Relaxed point defects in Mg2NiO3 (C2/m)

Each is one defect in a periodic cell, named by the atoms that it adds and removes. Nearby atoms may have rearranged, and its site needn't be the most stable one. Unless it was free, the lattice is the bulk crystal's, which may come from another functional.

One O vacancy (Mg32Ni16O47), relaxed in r2SCAN+U:
95
Lattice="3.4297 0 -9.6637 -5.1445 8.9103 -0.0007 0 17.8206 0" pbc="T T T"
Mg 3.422 2.949 -9.65
Mg 0.858 4.453 -9.66
Mg 0.858 13.368 -9.66
Mg 3.422 14.872 -9.65
Mg 0.862 16.314 -9.656
Mg 0.862 19.327 -9.656
O 1.721 2.975 -8.464
O 1.719 5.934 -8.469
O -0.844 7.44 -8.475
O 1.716 8.91 -8.479
O -0.844 10.381 -8.475
O 1.719 11.887 -8.469
O -0.864 13.363 -8.468
O 1.721 14.846 -8.464
O -0.857 16.342 -8.471
O 1.689 17.821 -8.493
O -0.857 19.299 -8.471
O -0.864 22.278 -8.468
Mg 2.572 4.435 -7.252
Ni -0.005 5.94 -7.252
Ni 2.575 7.422 -7.253
Mg 0.031 8.91 -7.286
Ni 2.575 10.399 -7.253
Ni -0.005 11.881 -7.252
Mg 2.572 13.386 -7.252
Ni 0.01 14.854 -7.252
Mg -0.006 17.821 -7.254
Ni 0.01 20.788 -7.252
Ni -2.534 10.265 -7.192
Ni -2.534 25.376 -7.192
O 0.866 4.454 -6.027
O 0.841 7.437 -6.031
O 0.841 10.383 -6.031
O -1.712 11.878 -6.022
O 0.866 13.366 -6.027
O -1.722 14.84 -6.031
O 0.841 16.348 -6.026
O -1.716 17.821 -6.031
O 0.841 19.293 -6.026
O -1.722 20.801 -6.031
O -1.712 23.763 -6.022
Mg 1.715 2.949 -4.843
Mg -0.843 7.368 -4.81
Mg 1.708 8.91 -4.837
Mg -0.843 10.452 -4.81
Mg -0.855 13.373 -4.834
Mg -3.426 14.857 -4.836
Mg 1.715 14.871 -4.843
Mg -0.868 16.32 -4.834
Mg 1.669 17.821 -4.818
Mg -0.868 19.321 -4.834
Mg -3.426 20.785 -4.836
Mg -0.855 22.268 -4.834
O -2.567 7.44 -3.651
O -0.024 8.91 -3.659
O -2.567 10.381 -3.651
O 0.004 2.973 -3.637
O 0.01 5.924 -3.631
O 0.01 11.897 -3.631
O -2.579 13.362 -3.637
O 0.004 14.847 -3.637
O -2.576 16.342 -3.639
O -0.021 17.821 -3.632
O -2.576 19.299 -3.639
O -2.579 22.28 -3.637
Ni 0.853 1.485 -2.415
Ni -1.716 5.934 -2.414
Mg -1.717 8.91 -2.426
Ni -1.716 11.887 -2.414
Mg -4.286 13.36 -2.414
Ni -1.716 14.848 -2.415
Ni -4.285 16.335 -2.415
Ni 0.853 16.335 -2.415
Mg -1.721 17.821 -2.414
Ni -4.285 19.306 -2.415
Ni -1.716 20.793 -2.415
Mg -4.286 22.281 -2.414
O -0.85 4.454 -1.196
O -0.861 7.431 -1.205
O -3.421 8.91 -1.205
O -0.861 10.389 -1.205
O -3.434 11.885 -1.199
O -0.85 13.367 -1.196
O -3.434 14.842 -1.197
O -0.863 16.342 -1.2
O -3.426 17.821 -1.203
O -0.863 19.299 -1.2
O -3.434 20.799 -1.197
O -3.434 23.756 -1.199
Mg -2.569 7.408 -0.01
Mg -2.569 10.412 -0.01
Mg -5.144 14.861 0
Mg -5.141 17.821 -0.007
Mg -0.003 17.821 -0.005
Mg -5.144 20.78 0
